Relaxed point defects in LaSc3S8Ag4 (P3m1)

Each is one defect in a periodic cell, named by the atoms that it adds and removes. Nearby atoms may have rearranged, and its site needn't be the most stable one. Unless it was free, the lattice is the bulk crystal's, which may come from another functional.

One S vacancy (Ag12La3S23Sc9, charge +2), loosely relaxed in r2SCAN:
47
Lattice="3.9253 -6.7988 6.6193 -7.8505 0 6.6193 -3.9253 -6.7988 -6.6193" pbc="T T T"
La -3.925 -6.805 -6.462
Ag -3.896 -5.323 -3.011
Ag -5.78 -7.825 -2.93
Ag -2.043 -7.815 -2.862
S -3.926 -9.106 -1.541
S -5.967 -5.577 -1.493
S -1.863 -5.572 -1.467
Sc -7.886 -6.882 -0.088
Sc -1.913 -10.136 -0.032
La -3.919 -6.798 0.161
Sc -6.143 -3.555 0.168
Sc -1.706 -3.554 0.172
S -3.936 -11.131 1.287
S -9.61 -8.083 1.342
S -6.122 -8.04 1.34
S -8.021 -4.644 1.284
S 0.179 -4.626 1.287
S -3.925 -4.23 1.251
S -2.231 -1.287 1.252
S -0.03 -11.094 1.396
S -1.741 -8.034 1.404
Ag -2.657 -7.549 3.61
Ag -3.984 -11.403 3.682
Ag -3.875 -4.677 3.69
Ag -7.771 -4.568 3.681
Ag -0.012 -4.452 3.684
Ag -6.038 -1.123 3.691
Ag -7.916 -11.468 3.758
Ag -5.717 -7.913 3.752
S -3.923 -2.263 5.035
S -5.861 -12.449 5.068
S -3.898 -9.206 5.149
S -7.853 -9.06 5.11
S -5.92 -5.651 5.076
S -1.844 -5.641 5.126
S -7.894 -2.391 5.124
S 1.827 -5.628 5.151
Sc -5.804 -3.39 6.531
Sc -2.022 -3.344 6.532
Sc -5.965 -10.2 6.578
Sc -7.83 -6.876 6.589
La -3.918 -6.8 6.785
Sc -0.009 -6.5 6.794
S -1.699 -8.093 7.872
S -6.091 -8.086 8.016
S -3.906 -4.281 7.963
Ag -5.224 -7.53 10.234

One S vacancy (Ag12La3S23Sc9, charge -2), loosely relaxed in r2SCAN:
47
Lattice="3.9253 -6.7988 6.6193 -7.8505 0 6.6193 -3.9253 -6.7988 -6.6193" pbc="T T T"
La -3.969 -6.792 -6.518
Ag -5.799 -8.018 -2.97
Ag -2.047 -7.999 -2.881
Ag -3.931 -3.913 -2.313
S -3.925 -9.2 -1.569
S -6.1 -5.767 -1.646
S -1.705 -5.77 -1.598
Sc -7.832 -6.788 -0.052
La -3.915 -6.732 -0.103
Sc -5.873 -3.487 -0.142
Sc -1.985 -3.483 -0.143
Sc -1.891 -10.142 0.077
Sc -0.018 -6.844 0.065
S -3.949 -11.255 1.232
S -7.85 -4.527 1.182
S 0.009 -4.498 1.177
S -2.222 -1.286 1.211
S -9.656 -8.071 1.309
S -6.032 -7.995 1.31
S -3.93 -4.316 1.311
S -1.859 -7.971 1.446
S 0.004 -11.134 1.501
Ag -0.022 -4.695 3.588
Ag -7.797 -4.484 3.604
Ag -7.839 -11.367 3.745
Ag -3.971 -11.276 3.65
Ag -3.954 -4.617 3.736
Ag -5.926 -1.111 3.681
Ag -5.775 -7.934 3.753
Ag 1.365 -8.256 4.142
Ag -1.334 -8.205 4.127
S -3.862 -9.124 5.047
S -7.909 -2.306 4.987
S -5.858 -12.413 5.096
S -5.944 -5.646 5.1
S -1.929 -5.571 5.088
S 1.917 -5.498 5.117
S -3.96 -2.273 5.087
S -7.807 -9.075 5.176
Sc 0.003 -6.644 6.535
Sc -5.888 -3.386 6.497
Sc -1.985 -3.359 6.556
Sc -5.95 -10.164 6.658
La -3.93 -6.834 6.747
S -1.703 -8.074 7.845
S -3.936 -4.298 7.935
S -6.035 -8.059 8.117

One S vacancy (Ag12La3S23Sc9, charge -3, atomic moments summing to 0.7 μB), loosely relaxed in r2SCAN:
47
Lattice="3.9253 -6.7988 6.6193 -7.8505 0 6.6193 -3.9253 -6.7988 -6.6193" pbc="T T T"
Ag -5.783 -8.001 -2.968
Ag -2.058 -7.99 -2.874
Ag -3.932 -3.905 -2.334
S -6.133 -5.761 -1.643
S -1.652 -5.785 -1.577
S -3.92 -9.188 -1.549
Sc -1.97 -3.466 -0.179
La -3.914 -6.69 -0.14
Sc -7.839 -6.795 -0.038
Sc -1.92 -10.163 0.105
Sc -0.01 -6.855 0.105
La -0.068 -0.004 0.06
S -3.951 -11.319 1.215
S -7.843 -4.526 1.185
S 0.024 -4.496 1.187
S -2.206 -1.295 1.227
S -9.671 -8.061 1.321
S -6.014 -7.977 1.309
S -3.929 -4.3 1.277
S -0.014 -11.154 1.511
S -1.878 -7.962 1.457
Ag -3.977 -11.257 3.626
Ag -0.036 -4.72 3.587
Ag -7.782 -4.489 3.598
Ag -3.986 -4.589 3.699
Ag -5.878 -1.092 3.67
Ag -7.808 -11.361 3.754
Ag -5.847 -7.91 3.752
Ag -1.372 -8.227 4.13
Ag 1.358 -8.263 4.176
S -7.793 -2.332 4.991
S -5.849 -12.41 5.109
S -3.986 -9.148 5.081
S -5.934 -5.645 5.111
S -1.957 -5.528 5.065
S 1.923 -5.453 5.093
S -3.938 -2.267 5.108
S -7.825 -9.073 5.209
Sc -1.938 -10.264 6.433
Sc 0.004 -6.732 6.449
Sc -5.89 -3.389 6.505
Sc -1.965 -3.373 6.578
Sc -5.944 -10.168 6.674
La -3.911 -6.837 6.733
S -1.708 -8.08 7.848
S -3.911 -4.301 7.952
S -6.02 -8.057 8.151

One Ag vacancy (Ag11La3S24Sc9, charge -1), loosely relaxed in r2SCAN:
47
Lattice="3.9253 -6.7988 6.6193 -7.8505 0 6.6193 -3.9253 -6.7988 -6.6193" pbc="T T T"
La -3.94 -6.799 -6.514
Ag -5.82 -7.903 -2.835
Ag -2.003 -7.915 -2.828
Ag -3.952 -4.526 -2.832
S -3.926 -9.174 -1.552
S -5.979 -5.628 -1.531
S -1.901 -5.615 -1.548
Sc -1.92 -10.119 -0.019
Sc -0.053 -6.857 -0.02
Sc -7.849 -6.835 -0.03
Sc -2.025 -3.375 -0.048
La -3.906 -6.82 0.122
S -3.904 -11.33 1.21
S -7.842 -4.549 1.219
S -0.015 -4.539 1.198
S 0.01 -11.109 1.342
S -6.081 -8.053 1.347
S -9.639 -8.048 1.348
S -1.762 -8.042 1.404
S -3.944 -4.313 1.355
S -2.175 -1.235 1.353
Ag -3.912 -11.256 3.627
Ag -0.06 -4.611 3.618
Ag -7.846 -4.536 3.637
Ag -7.827 -11.416 3.788
Ag -5.736 -7.899 3.77
Ag 1.953 -7.903 3.79
Ag -3.875 -4.644 3.785
Ag -5.946 -1.126 3.792
S -5.797 -12.436 5.092
S -3.932 -9.163 5.118
S -7.824 -9.071 5.093
S -0.006 -9.064 5.142
S -5.97 -5.617 5.087
S -1.894 -5.616 5.124
S 1.883 -5.609 5.087
S -7.865 -2.357 5.091
S -3.927 -2.265 5.131
Sc -5.86 -10.189 6.567
Sc -1.955 -10.177 6.554
Sc -0.025 -6.812 6.553
Sc -5.89 -3.404 6.58
Sc -1.959 -3.442 6.57
La -3.926 -6.809 6.716
S -6.088 -8.056 7.969
S -1.772 -8.046 7.981
S -3.939 -4.302 7.977

One La vacancy (Ag12La2S24Sc9, charge -3), loosely relaxed in r2SCAN:
47
Lattice="3.9253 -6.7988 6.6193 -7.8505 0 6.6193 -3.9253 -6.7988 -6.6193" pbc="T T T"
Ag -2.043 -7.91 -2.873
Ag -5.784 -7.846 -2.882
Ag -3.899 -4.607 -2.873
S -3.966 -9.16 -1.534
S -1.87 -5.651 -1.522
S -5.948 -5.586 -1.524
Sc -1.843 -10.329 -0.006
Sc -8.032 -6.843 0.006
Sc -1.91 -3.239 -0.001
La -3.929 -6.813 0.06
S -3.928 -11.312 1.212
S -7.842 -4.538 1.214
S -0.015 -4.549 1.219
S -0.003 -11.313 1.3
S -1.779 -8.059 1.338
S -6.098 -8.034 1.342
S -9.802 -7.95 1.303
S -3.923 -4.317 1.341
S -1.996 -1.152 1.304
Ag -4.025 -11.414 3.629
Ag 0.126 -4.593 3.636
Ag -7.865 -4.406 3.631
Ag -7.84 -11.535 3.787
Ag -5.771 -7.894 3.772
Ag -2.022 -7.882 3.773
Ag 2.163 -7.817 3.774
Ag -3.936 -4.616 3.782
Ag -6.067 -1.041 3.787
S -5.81 -12.421 5.107
S -3.888 -9.159 5.085
S -7.841 -9.104 5.121
S 0.034 -9.034 5.128
S -5.985 -5.647 5.097
S -1.9 -5.594 5.094
S 1.89 -5.624 5.112
S -7.853 -2.36 5.112
S -3.962 -2.25 5.125
Sc -6.002 -10.337 6.628
Sc -1.928 -10.18 6.569
Sc -7.856 -6.843 6.572
Sc 0.167 -6.831 6.637
Sc -2 -3.384 6.569
Sc -5.947 -3.241 6.63
La -3.928 -6.816 6.724
S -6.087 -8.063 7.974
S -1.762 -8.035 7.977
S -3.941 -4.31 7.973

One La vacancy (Ag12La2S24Sc9, charge -2, atomic moments summing to 0.8 μB), loosely relaxed in r2SCAN:
47
Lattice="3.9253 -6.7988 6.6193 -7.8505 0 6.6193 -3.9253 -6.7988 -6.6193" pbc="T T T"
Ag -5.782 -7.861 -2.885
Ag -2.036 -7.899 -2.879
Ag -3.908 -4.595 -2.878
S -3.961 -9.163 -1.553
S -5.953 -5.587 -1.55
S -1.869 -5.646 -1.539
Sc -1.842 -10.308 0.013
Sc -8.011 -6.85 0.011
Sc -1.918 -3.267 -0.003
La -3.927 -6.81 0.075
S -3.931 -11.32 1.218
S -0.014 -4.551 1.221
S -7.839 -4.536 1.216
S 0.009 -11.325 1.292
S -1.774 -8.056 1.338
S -9.807 -7.958 1.291
S -6.089 -8.04 1.337
S -3.92 -4.322 1.339
S -1.991 -1.155 1.296
Ag -4.015 -11.404 3.644
Ag 0.12 -4.592 3.643
Ag -7.864 -4.406 3.639
Ag -7.844 -11.572 3.79
Ag -5.787 -7.9 3.775
Ag -2.03 -7.875 3.776
Ag 2.171 -7.787 3.787
Ag -3.931 -4.614 3.781
Ag -6.08 -1.043 3.797
S -5.806 -12.415 5.102
S -3.89 -9.16 5.081
S -7.84 -9.103 5.119
S 0.026 -9.04 5.126
S -5.987 -5.641 5.088
S -1.899 -5.594 5.09
S 1.888 -5.608 5.12
S -7.865 -2.351 5.111
S -3.96 -2.248 5.124
Sc -5.987 -10.305 6.642
Sc -1.921 -10.183 6.574
Sc -7.848 -6.848 6.568
Sc 0.149 -6.84 6.638
Sc -2.003 -3.387 6.572
Sc -5.945 -3.268 6.613
La -3.939 -6.81 6.716
S -6.084 -8.057 7.989
S -1.765 -8.036 7.985
S -3.945 -4.307 7.981

One Sc vacancy (Ag12La3S24Sc8, charge -3), relaxed in r2SCAN:
47
Lattice="3.9253 -6.7988 6.6193 -7.8505 0 6.6193 -3.9253 -6.7988 -6.6193" pbc="T T T"
Ag -5.827 -7.888 -2.867
Ag -2.092 -7.902 -2.864
Ag -3.953 -4.563 -2.768
S -6.022 -5.639 -1.578
S -4.011 -9.172 -1.538
S -1.909 -5.556 -1.543
Sc -1.965 -3.35 -0.069
Sc -1.916 -10.166 0.014
Sc -7.837 -6.76 0.014
La -3.957 -6.784 0.047
Sc -5.906 -3.457 -0.039
La 0.058 -13.447 0.117
S -3.982 -11.329 1.19
S -0.024 -4.478 1.206
S -9.628 -8.054 1.333
S -1.832 -7.974 1.346
S -7.676 -4.624 1.25
S -3.873 -4.307 1.338
S -2.131 -1.2 1.324
S -6.056 -8.087 1.377
S -0.218 -11.104 1.453
Ag -4.192 -11.189 3.597
Ag -7.811 -4.587 3.648
Ag 0.041 -4.575 3.622
Ag -6.039 -1.116 3.701
Ag -7.374 -11.083 3.816
Ag -5.871 -8.536 3.821
Ag -1.955 -7.85 3.765
Ag 2.125 -7.818 3.821
Ag -3.956 -4.611 3.771
S -5.726 -12.603 5.023
S -3.716 -9.148 5.01
S 0.064 -9.019 5.126
S -8.054 -8.934 5.103
S -5.953 -5.648 5.106
S -1.895 -5.614 5.105
S 1.9 -5.556 5.099
S -7.836 -2.359 5.113
S -3.932 -2.317 5.132
Sc -7.836 -6.831 6.615
Sc 0.021 -6.788 6.551
Sc -5.864 -3.427 6.578
Sc -2.043 -3.425 6.575
La -4.001 -6.943 6.74
S -1.741 -8.076 7.929
S -3.956 -4.389 7.994
S -6.183 -7.872 8.059

One interstitial S atom (Ag12La3S25Sc9, charge -2), loosely relaxed in r2SCAN:
49
Lattice="3.9253 -6.7988 6.6193 -7.8505 0 6.6193 -3.9253 -6.7988 -6.6193" pbc="T T T"
Ag -2.098 -7.898 -2.891
Ag -5.79 -7.811 -2.91
Ag -3.88 -4.679 -2.905
S -3.976 -9.139 -1.535
S -1.875 -5.661 -1.526
S -5.933 -5.587 -1.52
Sc -1.995 -10.239 0.086
Sc -7.877 -6.752 0.094
La -3.92 -6.799 0.104
Sc -1.916 -3.417 0.104
S -4.017 -11.292 1.307
S -0.021 -11.273 1.276
S -9.763 -7.946 1.286
S 0.01 -4.636 1.321
S -7.772 -4.466 1.309
S -2.001 -1.172 1.27
S -1.802 -8.051 1.415
S -6.074 -8.008 1.421
S -3.909 -4.342 1.426
Ag -3.751 -11.032 3.673
Ag -7.662 -4.823 3.672
Ag -0.345 -4.573 3.687
Ag -7.805 -11.112 3.764
Ag 1.762 -8.036 3.759
Ag -5.69 -1.284 3.768
Ag -5.87 -7.937 3.867
Ag -1.936 -7.921 3.861
Ag -3.943 -4.523 3.873
S -7.928 -9.077 5.124
S 0.057 -9.129 5.131
S -3.888 -2.178 5.138
S -5.496 -12.266 5.186
S 1.609 -5.419 5.187
S -7.883 -2.714 5.208
S -3.896 -9.027 5.254
S -5.87 -5.7 5.266
S -2.012 -5.663 5.264
Sc -7.878 -6.852 6.549
Sc -5.882 -10.249 6.622
Sc -1.902 -10.188 6.558
Sc 0.038 -6.769 6.619
Sc -5.942 -3.381 6.647
Sc -1.995 -3.356 6.554
La -3.927 -6.809 7.178
S -6.266 -8.154 7.895
S -1.581 -8.14 7.898
S -3.928 -4.101 7.898
S -3.917 -6.819 9.985
La -3.91 -6.794 12.773

One interstitial S atom (Ag12La3S25Sc9, charge -1, atomic moments summing to 0.8 μB), loosely relaxed in r2SCAN:
49
Lattice="3.9253 -6.7988 6.6193 -7.8505 0 6.6193 -3.9253 -6.7988 -6.6193" pbc="T T T"
Ag -2.133 -7.86 -2.892
Ag -5.722 -7.792 -2.907
Ag -3.913 -4.718 -2.892
S -3.974 -9.152 -1.529
S -1.9 -5.672 -1.498
S -5.961 -5.615 -1.496
Sc -2.02 -10.258 0.046
Sc -0.058 -6.827 -0.03
Sc -5.852 -3.412 -0.032
Sc -7.883 -6.788 0.09
Sc -1.974 -3.414 0.108
La -3.933 -6.819 0.15
S -4.031 -11.311 1.29
S -0.047 -11.263 1.291
S -9.77 -7.966 1.291
S -0.015 -4.605 1.299
S -7.817 -4.495 1.301
S -2.029 -1.174 1.283
S -1.806 -8.092 1.41
S -6.104 -8.035 1.422
S -3.944 -4.346 1.438
Ag -3.634 -10.987 3.638
Ag -7.658 -11.101 3.748
Ag -7.728 -4.803 3.677
Ag -0.283 -4.567 3.68
Ag -5.404 -0.849 3.714
Ag 1.957 -8.213 3.793
Ag -1.985 -7.969 3.851
Ag -5.858 -7.931 3.859
Ag -3.941 -4.584 3.874
S -7.921 -9.083 5.149
S 0.03 -9.135 5.113
S -3.942 -2.221 5.133
S -5.509 -12.234 5.159
S -2.004 -5.662 5.233
S 1.63 -5.508 5.151
S -7.959 -2.667 5.181
S -3.927 -9.049 5.264
S -5.92 -5.695 5.253
Sc -2.001 -3.363 6.541
Sc 0.017 -6.782 6.612
Sc -5.949 -3.382 6.604
Sc -5.926 -10.22 6.655
La -3.929 -6.797 7.118
S -1.61 -8.142 7.905
S -3.962 -4.104 7.902
S -6.261 -8.125 7.977
S -3.849 -6.816 9.983
La -3.909 -6.791 12.844

One interstitial Ag atom (Ag13La3S24Sc9, charge +1), loosely relaxed in r2SCAN:
49
Lattice="3.9253 -6.7988 6.6193 -7.8505 0 6.6193 -3.9253 -6.7988 -6.6193" pbc="T T T"
La -3.973 -6.793 -6.502
Ag -2.575 -7.548 -3.031
Ag -5.723 -7.884 -2.853
Ag -3.854 -4.662 -2.793
S -3.892 -9.166 -1.518
S -5.961 -5.617 -1.545
S -1.834 -5.627 -1.499
Sc -7.853 -6.769 -0.121
Sc -1.985 -3.381 -0.044
Sc -1.944 -10.179 0.051
La -3.896 -6.784 0.097
Sc 0.006 -6.831 0.052
S -3.963 -11.337 1.214
S -7.834 -4.559 1.209
S 0.011 -4.503 1.208
S -9.644 -8.028 1.311
S -6.055 -8.031 1.315
S -3.922 -4.301 1.347
S -0.009 -11.127 1.41
S -1.787 -8.028 1.411
S -2.178 -1.253 1.358
Ag -7.833 -9.041 2.924
Ag -3.927 -11.377 3.63
Ag -5.21 -7.572 3.578
Ag -7.798 -4.509 3.625
Ag -0.038 -4.538 3.621
Ag -2.114 -7.92 3.823
Ag 2.078 -7.794 3.814
Ag -3.945 -4.668 3.77
Ag -5.958 -1.066 3.782
S -5.832 -12.395 5.107
S -3.957 -9.195 5.119
S 0.001 -9.06 5.111
S -5.979 -5.649 5.107
S -1.888 -5.628 5.087
S 1.865 -5.578 5.129
S -7.856 -2.354 5.075
S -3.92 -2.262 5.109
S -7.854 -9.064 5.311
Sc -5.909 -3.413 6.494
Sc -1.938 -3.415 6.503
Sc -1.935 -10.187 6.574
Sc -0.009 -6.837 6.586
Sc -5.919 -10.193 6.661
La -3.931 -6.851 6.735
S -3.932 -4.336 7.932
S -1.768 -8.059 7.974
S -6.073 -8.048 8.032
Ag -3.96 -5.224 10.22

One interstitial La atom (Ag12La4S24Sc9, charge +3), loosely relaxed in r2SCAN:
49
Lattice="3.9253 -6.7988 6.6193 -7.8505 0 6.6193 -3.9253 -6.7988 -6.6193" pbc="T T T"
La -3.93 -6.805 -6.018
Ag -5.433 -7.731 -2.783
Ag -2.353 -7.648 -2.786
Ag -3.961 -5.016 -2.783
S -3.886 -9.193 -1.393
S -6.011 -5.637 -1.395
S -1.873 -5.575 -1.384
Sc -1.941 -10.205 0.077
Sc -7.864 -6.814 0.076
Sc -1.975 -3.382 0.075
La -3.926 -6.807 0.318
S -3.909 -11.36 1.316
S -7.887 -4.538 1.311
S 0.01 -4.506 1.312
S -6.1 -8.136 1.415
S -1.687 -8.018 1.419
S -4.003 -4.255 1.413
S 0.067 -11.013 1.515
S -9.568 -8.152 1.514
S -2.277 -1.246 1.524
Ag -8.145 -9.719 3.061
Ag 0.709 -8.984 3.06
Ag -4.351 -1.665 3.073
Ag -4.166 -11.685 3.707
Ag 0.435 -4.565 3.7
Ag -8.005 -4.169 3.706
Ag -1.926 -7.974 3.843
Ag -5.939 -7.947 3.838
Ag -3.871 -4.467 3.837
S -3.937 -9.316 4.948
S -6.091 -5.537 4.948
S -1.735 -5.551 4.953
S -5.935 -12.532 5.289
S 2.035 -5.674 5.294
S -7.886 -2.206 5.287
S -7.832 -9.055 5.35
S -0.018 -9.051 5.351
S -3.93 -2.291 5.354
La -3.925 -6.801 6.16
Sc -5.83 -10.224 6.59
Sc -2.034 -10.206 6.636
Sc -7.818 -6.742 6.642
Sc -0.007 -6.743 6.604
Sc -1.922 -3.459 6.643
Sc -5.942 -3.443 6.592
S -5.811 -7.887 7.961
S -2.046 -7.9 7.964
S -3.92 -4.624 7.964
La -3.931 -6.8 9.985

One interstitial Sc atom (Ag12La3S24Sc10, charge +3), loosely relaxed in r2SCAN:
49
Lattice="3.9253 -6.7988 6.6193 -7.8505 0 6.6193 -3.9253 -6.7988 -6.6193" pbc="T T T"
La -3.995 -6.773 -6.483
Ag -2.767 -7.382 -3.038
Ag -5.793 -7.887 -2.823
Ag -3.84 -4.603 -2.813
S -3.899 -9.146 -1.524
S -5.946 -5.618 -1.537
S -1.844 -5.603 -1.487
Sc -7.848 -6.692 -0.199
Sc -1.96 -10.195 0.038
Sc 0.006 -6.805 0.042
Sc -1.999 -3.382 -0.007
La -3.876 -6.766 0.115
S -3.957 -11.323 1.218
S -7.846 -4.561 1.22
S 0.024 -4.512 1.22
S -0.007 -11.094 1.388
S -9.623 -8.047 1.424
S -6.077 -8.044 1.418
S -1.763 -8.042 1.382
S -3.933 -4.304 1.371
S -2.172 -1.255 1.383
Sc -7.84 -9.071 2.734
Ag -3.933 -11.414 3.641
Ag -4.999 -7.474 3.568
Ag -7.748 -4.463 3.639
Ag -0.088 -4.502 3.641
Ag -2.048 -7.979 3.804
Ag 1.982 -7.826 3.805
Ag -3.912 -4.604 3.793
Ag -5.953 -1.113 3.794
S -5.834 -12.411 5.109
S -3.938 -9.192 5.117
S 0.001 -9.062 5.137
S -5.964 -5.645 5.1
S -1.898 -5.645 5.086
S 1.862 -5.595 5.132
S -7.864 -2.335 5.093
S -7.85 -9.066 5.171
S -3.925 -2.261 5.172
Sc -1.864 -3.458 6.415
Sc -5.979 -3.45 6.416
Sc -1.933 -10.177 6.601
Sc 0.006 -6.845 6.608
Sc -5.892 -10.2 6.659
La -3.93 -6.876 6.737
S -6.089 -8.054 8.008
S -1.765 -8.049 7.991
S -3.919 -4.321 8.039
Ag -3.977 -5.52 10.199

One interstitial Sc atom (Ag12La3S24Sc10, charge +2, atomic moments summing to 0.7 μB), loosely relaxed in r2SCAN:
49
Lattice="3.9253 -6.7988 6.6193 -7.8505 0 6.6193 -3.9253 -6.7988 -6.6193" pbc="T T T"
La -3.956 -6.819 -6.512
Ag -2.812 -7.36 -3.044
Ag -5.787 -7.873 -2.83
Ag -3.873 -4.569 -2.818
S -3.895 -9.148 -1.52
S -5.95 -5.607 -1.524
S -1.856 -5.6 -1.497
Sc -7.856 -6.697 -0.167
Sc -1.947 -10.208 0.033
Sc 0.007 -6.788 0.021
Sc -1.971 -3.389 -0.017
La -3.874 -6.751 0.133
S -3.943 -11.329 1.211
S -7.846 -4.537 1.2
S 0.011 -4.518 1.24
S -0.006 -11.117 1.37
S -9.614 -7.976 1.44
S -6.077 -8.041 1.408
S -1.759 -8.044 1.376
S -3.928 -4.286 1.376
S -2.181 -1.253 1.377
Sc -7.868 -9.084 2.734
Ag -3.918 -11.408 3.629
Ag -5.031 -7.467 3.582
Ag -7.789 -4.513 3.609
Ag -0.071 -4.528 3.652
Ag -2.037 -7.957 3.801
Ag 2.011 -7.88 3.796
Ag -3.947 -4.601 3.797
Ag -5.974 -1.153 3.795
S -5.817 -12.412 5.084
S -3.939 -9.192 5.104
S -0.001 -9.05 5.136
S -5.996 -5.634 5.091
S -1.904 -5.627 5.085
S 1.858 -5.598 5.117
S -7.869 -2.385 5.09
S -7.857 -9.062 5.19
S -3.904 -2.25 5.176
Sc -1.88 -3.449 6.442
Sc -5.904 -10.211 6.632
Sc -1.924 -10.158 6.603
Sc -0.01 -6.842 6.601
Sc -5.885 -3.398 6.572
La -3.94 -6.831 6.732
S -6.096 -8.058 7.99
S -1.771 -8.041 7.989
S -3.865 -4.345 8.054
Ag -3.964 -5.597 10.178

S in place of one Ag atom (Ag11La3S25Sc9, charge +3), loosely relaxed in r2SCAN:
48
Lattice="3.9253 -6.7988 6.6193 -7.8505 0 6.6193 -3.9253 -6.7988 -6.6193" pbc="T T T"
La -3.933 -6.734 -6.393
Ag -5.875 -7.838 -2.803
Ag -2.141 -7.797 -2.752
Ag -3.826 -4.667 -2.771
S -3.977 -9.188 -1.576
S -6.015 -5.556 -1.578
S -1.821 -5.631 -1.431
Sc -7.833 -6.922 -0.187
Sc -2.075 -10.234 -0.015
Sc -1.861 -3.385 -0.035
La -3.994 -6.796 0.068
Sc -0.222 -6.924 0.216
S -3.995 -11.371 1.22
S 0.107 -4.583 1.211
S -6.121 -8.106 1.265
S -7.686 -4.617 1.308
S -3.885 -4.265 1.27
S -0.096 -11.027 1.433
S -2.163 -1.257 1.383
S -1.951 -8.102 1.464
S -9.546 -7.898 1.462
S -7.48 -4.732 3.335
Ag -3.977 -11.105 3.612
Ag -5.905 -8.378 3.682
Ag -0.074 -4.602 3.651
Ag -3.606 -4.405 3.673
Ag -7.796 -11.533 3.788
Ag -6.094 -0.922 3.792
Ag -2.056 -8.024 3.917
S -5.879 -5.716 3.911
S 0.078 -9.032 5.071
S -1.961 -5.676 5.098
S 1.877 -5.603 5.107
S -4.03 -2.307 5.102
S -5.781 -12.318 5.217
S -7.9 -8.994 5.19
S -7.759 -2.326 5.214
S -3.994 -9.162 5.253
Sc -1.754 -10.106 6.452
Sc -1.989 -3.432 6.519
Sc -6.123 -10.07 6.631
Sc 0.042 -6.836 6.601
Sc -5.863 -3.172 6.821
La -3.901 -6.827 6.875
S -1.743 -8.071 8.008
S -6.138 -7.982 8.048
S -3.946 -4.288 7.992
Ag -5.579 -7.868 10.442

S in place of one Ag atom (Ag11La3S25Sc9, charge +1), loosely relaxed in r2SCAN:
48
Lattice="3.9253 -6.7988 6.6193 -7.8505 0 6.6193 -3.9253 -6.7988 -6.6193" pbc="T T T"
Ag -2.2 -7.862 -2.854
Ag -5.797 -7.869 -2.825
Ag -3.903 -4.58 -2.742
S -3.944 -9.155 -1.452
S -1.864 -5.671 -1.473
S -5.887 -5.653 -1.406
Sc -2.115 -10.42 -0.12
Sc -7.833 -6.756 0.042
Sc -5.657 -3.404 -0.02
Sc -1.943 -3.391 -0.041
La 0.004 -0.107 0.028
Sc -5.942 -10.162 0.057
La -3.865 -6.876 0.34
S -7.858 -4.336 1.082
S 0.021 -4.539 1.244
S -3.951 -11.379 1.283
S -0.154 -11.27 1.432
S -1.619 -8.303 1.367
S -9.622 -8.034 1.373
S -3.845 -4.287 1.422
S -2.137 -1.25 1.369
S -6.134 -8.006 1.472
S -2.548 -7.49 3.043
Ag -7.934 -4.594 3.517
Ag -3.826 -11.408 3.726
Ag 2.049 -8.061 3.738
Ag -0.032 -4.532 3.661
Ag -7.881 -11.366 3.817
Ag -5.902 -1.028 3.798
Ag -3.85 -4.451 3.886
Ag -5.948 -8.203 3.965
S -3.463 -8.849 4.36
S 1.853 -5.701 5.027
S -5.958 -5.623 5.026
S -7.798 -2.434 5.032
S -5.799 -12.31 5.107
S 0.08 -9.077 5.148
S -7.955 -9.072 5.245
S -1.871 -5.473 5.235
S -3.928 -2.181 5.185
Sc -7.731 -6.686 6.509
Sc -0.005 -6.849 6.601
Sc -5.851 -3.384 6.6
La -3.885 -6.809 6.663
Sc -6.191 -10.279 6.773
S -6.058 -8.034 7.925
S -1.769 -8.06 7.971
S -3.961 -4.357 7.995

S in place of one Ag atom (Ag11La3S25Sc9, charge +2, atomic moments summing to 0.7 μB), loosely relaxed in r2SCAN:
48
Lattice="3.9253 -6.7988 6.6193 -7.8505 0 6.6193 -3.9253 -6.7988 -6.6193" pbc="T T T"
La -3.934 -6.718 -6.297
Ag -5.866 -7.834 -2.781
Ag -2.099 -7.772 -2.76
Ag -3.88 -4.612 -2.758
S -3.953 -9.146 -1.544
S -6.013 -5.569 -1.502
S -1.901 -5.603 -1.406
Sc -7.83 -6.983 -0.13
Sc -2.024 -10.197 -0.022
Sc -1.919 -3.376 0.022
Sc -0.183 -6.866 0.09
La -3.992 -6.787 0.164
S -3.972 -11.342 1.192
S 0.086 -4.558 1.208
S -6.115 -8.154 1.319
S -3.902 -4.252 1.346
S -0.038 -10.977 1.444
S -1.865 -8.068 1.426
S -7.55 -4.694 1.357
S -2.222 -1.23 1.411
S -9.549 -7.989 1.457
S -7.624 -4.648 3.36
Ag -3.99 -11.364 3.596
Ag 0.073 -4.533 3.645
Ag -5.866 -8.189 3.768
Ag -3.841 -4.536 3.783
Ag -2.001 -8.041 3.876
S -6.143 -5.604 4.42
S -1.888 -5.636 4.998
S -7.915 -9.019 5.147
S 0.098 -9.014 5.089
S 1.922 -5.603 5.137
S -4.014 -2.28 5.077
S -3.954 -9.251 5.169
S -5.782 -12.359 5.256
S -7.823 -2.277 5.263
Sc -6.117 -10.062 6.543
Sc -1.735 -10.079 6.484
Sc -1.977 -3.436 6.504
La -3.901 -6.811 6.628
Sc 0.016 -6.797 6.57
Sc -5.877 -3.236 6.721
S -1.824 -7.994 7.944
S -3.949 -4.353 7.92
S -6.092 -7.954 7.953
Ag -5.384 -7.74 10.297
Ag -3.822 -5.083 10.258
Ag -2.257 -7.751 10.357
